Relaxed crystal structures

La4PtSe3 (R-3m), relaxed in r2SCAN+rVV10:
{"group": "R-3m", "cell": {"a": 4.241, "c": 43.58}, "sites": [["Pt", "3a", 0, 0, 0], ["La", "6c", 0, 0, 0.1263], ["La", "6c", 0, 0, 0.3716], ["Se", "6c", 0, 0, 0.2488], ["Se", "3b", 0, 0, 0.5]]}

Th4OsSe3 (P2/c), relaxed in r2SCAN+rVV10:
{"group": "P2/c", "cell": {"a": 7.388, "b": 8.524, "c": 7.21, "beta": 108.74}, "sites": [["Th", "4g", 0.2216, 0.1119, 0.0102], ["Th", "4g", 0.234, 0.3675, 0.4857], ["Os", "2e", 0, 0.1275, 0.25], ["Se", "2e", 0, 0.6292, 0.25], ["Se", "2f", 0.5, 0.379, 0.25], ["Se", "2f", 0.5, 0.8673, 0.25]]}

AgTh4Se3 (I4/mmm), relaxed in r2SCAN+rVV10:
{"group": "I4/mmm", "cell": {"a": 5.97, "c": 12.019}, "sites": [["Ag", "2a", 0, 0, 0], ["Th", "4c", 0, 0.5, 0], ["Th", "4e", 0, 0, 0.2537], ["Se", "2b", 0, 0, 0.5], ["Se", "4d", 0, 0.5, 0.25]]}

Hg4TeSe3 (I-42m), relaxed in r2SCANh:
{"group": "I-42m", "cell": {"a": 6.265, "c": 12.503}, "sites": [["Te", "2a", 0, 0, 0], ["Se", "2b", 0, 0, 0.5], ["Se", "4d", 0, 0.5, 0.25], ["Hg", "8i", 0.2593, 0.2593, 0.1288]]}
